Relaxed structures: PtNb2Te6

In PtNb2Te6, one Nb atom in 10 was replaced by Zr or Mo. All runs used one cell of 45 atoms, in which the atoms and the lattice relaxed.

Zr substituting for Nb in PtNb2Te6 (C2/m), 1 in 10, relaxed in r2SCAN+rVV10:
45
Lattice="6.8763 -8.9778 0.0673 6.8763 8.9778 0.0673 -5.3185 0 9.9789" pbc="T T T"
Pt 0.024 0.033 0.049
Pt 6.874 -1.796 0.084
Pt 6.901 5.354 0.116
Te 2.269 3.575 1.219
Te 2.334 -3.581 1.276
Te 9.184 -1.796 1.309
Te 2.334 -0.01 1.276
Te 9.145 1.811 1.286
Te 5.638 -5.397 2.345
Te 5.638 1.806 2.345
Te 5.641 -1.796 2.414
Te 5.618 5.391 2.409
Te 12.494 -0.004 2.477
Nb 7.746 -3.596 2.919
Nb 0.851 -1.796 2.863
Nb 7.746 0.004 2.919
Nb 0.863 1.77 2.86
Nb 7.739 3.616 2.927
Te 2.178 -3.578 4.639
Te 2.178 -0.013 4.639
Te 2.188 3.577 4.627
Te 9.117 -1.796 4.655
Te 9.065 1.809 4.695
Te -0.64 -1.796 5.418
Te -0.631 1.775 5.4
Te 6.216 -3.645 5.452
Te 6.216 0.054 5.452
Te 6.245 3.612 5.467
Nb 0.693 -3.579 7.189
Nb 0.693 -0.012 7.189
Nb 0.693 3.537 7.185
Zr 7.568 -1.796 7.262
Nb 7.569 1.85 7.253
Te 2.813 -5.357 7.688
Te 2.808 -1.796 7.75
Te -4.046 0.071 7.701
Te 2.813 1.766 7.688
Te 2.83 5.316 7.768
Te -0.747 -1.796 8.818
Te -0.78 1.761 8.774
Te 6.097 3.626 8.841
Te 6.146 -3.671 8.933
Te 6.146 0.08 8.933
Pt 1.54 -5.362 9.995
Pt 1.54 1.771 9.995

Zr substituting for Nb in PtNb2Te6 (C2/m), 1 in 10, relaxed in rVV10:
45
Lattice="6.9279 -9.0673 0.0528 6.9279 9.0673 0.0528 -5.3811 0 10.1495" pbc="T T T"
Pt 0.017 0.041 0.036
Pt 6.944 5.4 0.089
Te 2.369 -3.619 1.295
Te 9.258 -1.813 1.302
Te 2.369 -0.008 1.295
Te 9.263 1.831 1.32
Te 2.335 3.609 1.268
Te 5.655 -5.451 2.392
Te 5.663 -1.813 2.419
Te 5.655 1.825 2.392
Te 5.636 5.446 2.429
Te 12.564 -0.005 2.481
Nb 7.798 -3.638 2.943
Nb 0.852 -1.813 2.9
Nb 7.798 0.011 2.943
Nb 0.859 1.791 2.903
Nb 7.787 3.649 2.956
Te 2.212 -3.615 4.71
Te 9.203 -1.813 4.706
Te 2.212 -0.012 4.71
Te 2.219 3.613 4.708
Te 9.147 1.828 4.761
Te 6.229 -3.676 5.519
Te -0.682 -1.813 5.495
Te 6.229 0.049 5.519
Te -0.677 1.792 5.49
Te 6.25 3.648 5.543
Nb 0.686 -3.608 7.304
Nb 0.686 -0.019 7.304
Nb 0.682 3.573 7.305
Zr 7.611 -1.813 7.362
Nb 7.61 1.868 7.357
Te 2.835 -5.413 7.82
Te 2.836 -1.813 7.841
Te -4.077 0.065 7.819
Te 2.835 1.786 7.82
Te 2.851 5.376 7.872
Te -0.826 -1.813 8.924
Te -0.816 1.776 8.921
Te 6.13 -3.702 9.036
Te 6.13 0.075 9.036
Te 6.112 3.665 8.974
Pt 1.543 -5.419 10.178
Pt 1.531 -1.813 10.186
Pt 1.543 1.792 10.178

Mo substituting for Nb in PtNb2Te6 (C2/m), 1 in 10, relaxed in r2SCAN+rVV10:
45
Lattice="6.8646 -8.929 0.0733 6.8646 8.929 0.0733 -5.3013 0 9.9109" pbc="T T T"
Pt 6.904 -1.786 0.122
Te 2.292 -3.571 1.228
Te 2.292 -0.001 1.228
Te 2.301 3.585 1.229
Te 9.166 1.773 1.302
Te 9.217 -1.786 1.361
Te 5.601 -5.351 2.382
Te 5.594 -1.786 2.398
Te 12.471 0.006 2.447
Te 5.601 1.779 2.382
Te 5.607 5.352 2.374
Nb 0.847 -1.786 2.835
Nb 0.85 1.797 2.828
Nb 7.711 -3.559 2.917
Nb 7.711 -0.013 2.917
Nb 7.715 3.56 2.901
Te 2.193 -3.578 4.601
Te 2.193 0.007 4.601
Te 2.196 3.583 4.596
Te 9.016 -1.786 4.714
Te 9.061 1.774 4.669
Te -0.62 -1.786 5.397
Te -0.624 1.806 5.381
Te 6.226 -3.539 5.475
Te 6.226 -0.033 5.475
Te 6.24 3.552 5.454
Nb 0.72 3.625 7.145
Nb 0.719 -3.599 7.154
Mo 7.586 -1.786 7.21
Nb 0.719 0.028 7.154
Nb 7.585 1.733 7.218
Te 2.824 -5.371 7.671
Te 2.823 -1.786 7.702
Te 2.824 1.8 7.671
Te 2.808 5.388 7.667
Te 2.808 8.899 7.667
Te -0.747 1.819 8.735
Te 6.121 -3.517 8.779
Te -0.69 -1.786 8.777
Te 6.121 -0.055 8.779
Te 6.118 3.539 8.809
Pt 1.559 -5.386 9.978
Pt 8.412 -0.007 10.036
Pt 1.559 1.815 9.978
Pt 1.548 5.364 9.962

Mo substituting for Nb in PtNb2Te6 (C2/m), 1 in 10, relaxed in rVV10:
45
Lattice="6.9086 -9.0405 0.0675 6.9086 9.0405 0.0675 -5.3453 0 10.0781" pbc="T T T"
Pt 6.945 -1.808 0.119
Te 2.339 -3.616 1.262
Te 2.339 0 1.262
Te 9.251 1.794 1.324
Te 2.343 3.63 1.256
Te 9.303 -1.808 1.383
Te 5.619 -5.42 2.419
Te 5.609 -1.808 2.436
Te 5.619 1.804 2.419
Te 5.626 5.418 2.417
Te 12.535 0.006 2.485
Nb 0.855 -1.808 2.882
Nb 0.857 1.82 2.873
Nb 7.766 3.604 2.94
Nb 7.759 -3.601 2.954
Nb 7.759 -0.015 2.954
Te 2.23 -3.623 4.68
Te 2.23 0.007 4.68
Te 9.145 1.795 4.739
Te 2.236 3.629 4.671
Te 9.098 -1.808 4.783
Te -0.655 -1.808 5.483
Te -0.661 1.828 5.463
Te 6.248 3.596 5.53
Te 6.232 -3.586 5.551
Te 6.232 -0.03 5.551
Nb 0.711 -3.644 7.271
Mo 7.62 -1.808 7.319
Nb 0.711 0.027 7.271
Nb 7.621 1.757 7.326
Nb 0.713 3.667 7.258
Te 2.849 -5.44 7.784
Te 2.846 -1.808 7.822
Te 2.849 1.824 7.784
Te 2.835 5.453 7.787
Te 2.835 9.012 7.787
Te 6.126 -3.565 8.91
Te -0.734 -1.808 8.909
Te 6.126 -0.051 8.91
Te -0.793 1.841 8.864
Te 6.116 3.584 8.931
Pt 1.551 -9.012 10.129
Pt 1.557 -5.483 10.136
Pt 1.557 1.867 10.136
Pt 1.551 5.396 10.129
